Relaxed surfaces of HfCu2As2 (P-3m1)

Miller indices refer to the conventional cell with roughly a = 3.9 Å, c = 6.4 Å. A slab's termination, or an adsorbate's site, needn't be the most stable one. Unless it was free, the lattice is the bulk crystal's, which may come from another functional.

A (01-11) slab (6 As, 6 Cu and 3 Hf atoms), relaxed in RPBE:
15
Lattice="3.9941 0 0 -1.997 7.3052 0 0 0 22.9265" pbc="T T F"
As 0 5.616 7.832
Cu 1.997 4.369 8.314
As 1.997 1.904 8.56
Hf 0 0.006 8.695
Cu 0 3.071 9.305
Cu 0 5.748 10.329
As 1.997 6.963 11.275
Hf 1.997 1.638 11.463
As 0 3.617 11.652
Cu 1.997 4.832 12.597
Cu 0 0.205 13.622
Hf 0 3.27 14.232
As 1.997 1.371 14.366
Cu 0 6.212 14.613
As 1.997 4.965 15.094

A (01-11) slab with H added as an adsorbate (12 As, 12 Cu, 1 H and 6 Hf atoms), relaxed in RPBE with the first 16 atoms held:
31
Lattice="1.997 7.3052 0 -7.9882 0 0 0 0 22.9265" pbc="T T F"
As -3.994 5.616 6.582
As 0 5.616 6.582
Cu -5.991 4.369 7.064
Cu -1.997 4.369 7.064
As -5.991 1.904 7.31
As -1.997 1.904 7.31
Hf -3.994 0.006 7.445
Hf 0 0.006 7.445
Cu -3.994 3.071 8.055
Cu 0 3.071 8.055
Cu -3.994 5.748 9.079
Cu 0 5.748 9.079
As -5.991 6.963 10.025
As -1.997 6.963 10.025
Hf -5.991 1.638 10.213
Hf -1.997 1.638 10.213
As -3.992 3.622 10.411
As 0.002 3.562 10.402
Cu -6.036 4.786 11.355
Cu -1.947 4.78 11.353
Cu -3.994 0.144 12.368
Cu -0.003 0.189 12.401
Hf -3.993 3.25 12.996
As -2.03 1.344 13.086
As -5.961 1.353 13.079
Hf 0.005 3.244 13.205
Cu -3.998 6.213 13.361
Cu 0 6.199 13.398
As -5.973 4.999 13.843
As -2.017 4.998 13.843
H -0.014 2.768 15.001

A (01-11) slab with CO added as an adsorbate (12 As, 1 C, 12 Cu, 6 Hf and 1 O atoms), relaxed in RPBE with the first 16 atoms held:
32
Lattice="1.997 7.3052 0 -7.9882 0 0 0 0 22.9265" pbc="T T F"
As -3.994 5.616 6.582
As 0 5.616 6.582
Cu -5.991 4.369 7.064
Cu -1.997 4.369 7.064
As -5.991 1.904 7.31
As -1.997 1.904 7.31
Hf -3.994 0.006 7.445
Hf 0 0.006 7.445
Cu -3.994 3.071 8.055
Cu 0 3.071 8.055
Cu -3.994 5.748 9.079
Cu 0 5.748 9.079
As -5.991 6.963 10.025
As -1.997 6.963 10.025
Hf -5.991 1.638 10.213
Hf -1.997 1.638 10.213
As -3.998 3.63 10.413
As 0.006 3.596 10.38
Cu -6.036 4.812 11.381
Cu -1.949 4.796 11.362
Cu -4.001 0.141 12.368
Cu 0.005 0.198 12.367
Hf -3.991 3.254 12.984
As -5.968 1.344 13.113
As -2.021 1.336 13.1
Hf -0.006 3.246 13.066
Cu 0.011 6.186 13.348
Cu -4.006 6.209 13.426
As -5.987 4.947 13.877
As -2.002 4.96 13.859
C -0.015 2.675 15.283
O -0.018 2.379 16.395

A (01-11) slab with CO added as an adsorbate (12 As, 1 C, 12 Cu, 6 Hf and 1 O atoms), relaxed in RPBE with the first 16 atoms held:
32
Lattice="1.997 7.3052 0 -7.9882 0 0 0 0 22.9265" pbc="T T F"
As -3.994 5.616 6.582
As 0 5.616 6.582
Cu -5.991 4.369 7.064
Cu -1.997 4.369 7.064
As -5.991 1.904 7.31
As -1.997 1.904 7.31
Hf -3.994 0.006 7.445
Hf 0 0.006 7.445
Cu -3.994 3.071 8.055
Cu 0 3.071 8.055
Cu -3.994 5.748 9.079
Cu 0 5.748 9.079
As -5.991 6.963 10.025
As -1.997 6.963 10.025
Hf -5.991 1.638 10.213
Hf -1.997 1.638 10.213
As -3.994 3.596 10.391
As 0.002 3.612 10.386
Cu -5.975 4.803 11.279
Cu -2.008 4.795 11.271
Cu -3.918 0.085 12.449
Cu -0.071 0.11 12.444
Hf -4 3.289 12.982
Hf 0.005 3.297 12.953
As -5.988 1.379 13.06
As -2 1.414 13.089
Cu -3.999 6.241 13.384
As -6.013 5.008 13.748
As -1.973 5.017 13.734
Cu 0.003 6.415 14.28
C -0.007 6.871 16.097
O -0.02 7.165 17.208
